Relaxed point defects in Mg2As2O7 (P21/c)

Each is one defect in a periodic cell, named by the atoms that it adds and removes. Nearby atoms may have rearranged, and its site needn't be the most stable one. Unless it was free, the lattice is the bulk crystal's, which may come from another functional.

One O vacancy (As16Mg16O55), relaxed in LDA:
87
Lattice="-4.5886 0 -9.0635 6.491 -8.2116 0.0142 -17.5705 0 -9.0919" pbc="T T T"
As -19.995 -2.079 -17.801
O -18.671 -2.979 -17.311
O -20.501 -1.022 -16.659
Mg -14.015 -7.301 -16.472
O -16.307 -3.33 -15.888
O -17.964 -1.099 -15.367
As -15.1 -4.295 -15.276
O -13.89 -3.086 -14.661
O -13.578 -7.065 -14.517
As -12.217 -6.066 -14.191
Mg -9.094 -7.223 -13.895
O -15.501 -5.191 -13.933
O -15.662 -1.014 -13.803
O -11.094 -7.185 -13.558
Mg -17.699 -0.947 -13.36
O -11.295 -3.055 -13.342
As -14.454 -2.021 -13.26
O -13.127 -1.121 -12.776
O -12.875 -5.119 -12.529
O -14.971 -3.077 -12.125
O -8.469 -3.091 -12.115
Mg -14.918 -5.025 -11.966
As -11.703 -3.951 -11.969
O -8.786 -7.122 -11.892
Mg -8.511 -5.025 -11.943
O -10.44 -4.856 -11.353
O -17.285 -0.762 -11.365
O -10.775 -0.774 -11.334
O -12.421 -2.984 -10.802
O -5.934 -3.011 -10.794
Mg -12.732 -0.935 -10.767
As -9.58 -8.02 -10.733
As -3.07 -8.021 -10.72
O -6.277 -7.211 -10.591
O -14.873 -1.032 -10.137
O -8.364 -1.035 -10.116
O -8.08 -5.221 -9.943
As -6.762 -6.134 -9.463
O -9.945 -7.117 -9.378
O -3.454 -7.121 -9.369
Mg -10.037 -5.096 -9.383
Mg -3.539 -5.101 -9.377
O -10.124 -3.089 -9.237
O -3.645 -3.101 -9.201
O -12.033 -5.104 -8.918
O -5.546 -5.12 -8.949
Mg -12.127 -3.095 -8.811
Mg -5.65 -3.117 -8.788
O -12.211 -1.07 -8.797
O -5.732 -1.098 -8.763
As -8.916 -2.072 -8.723
O -7.604 -2.99 -8.204
O -0.812 -7.165 -8.015
O -7.281 -7.125 -8.006
O -9.395 -1.013 -7.57
Mg -2.924 -7.281 -7.394
O -9.651 -5.16 -7.362
O -3.247 -5.189 -7.36
As -12.583 -0.176 -7.441
As -6.099 -0.159 -7.433
O -4.874 -7.422 -6.833
O 1.608 -7.411 -6.819
O -5.356 -3.459 -6.788
O -6.884 -1.049 -6.257
As -4.044 -4.308 -6.192
Mg -0.688 -3.185 -6.215
Mg -7.24 -3.043 -6.214
O -0.72 -5.117 -6.036
O -2.871 -3.068 -5.613
O -2.537 -7.071 -5.386
As -1.206 -6.181 -4.89
Mg 2.056 -7.215 -4.83
O -4.444 -5.204 -4.846
O -4.591 -1.011 -4.719
O 0.011 -7.197 -4.38
O -0.195 -2.99 -4.246
As -3.383 -2.028 -4.19
Mg -6.573 -0.998 -4.242
O -2.07 -1.123 -3.692
O -1.754 -5.129 -3.496
As -0.552 -3.906 -2.897
O 2.319 -7.129 -2.813
O 0.67 -4.866 -2.299
Mg -1.655 -0.92 -1.688
O 4.838 -7.202 -1.468
O 3.004 -5.223 -0.851
As 4.327 -6.121 -0.357
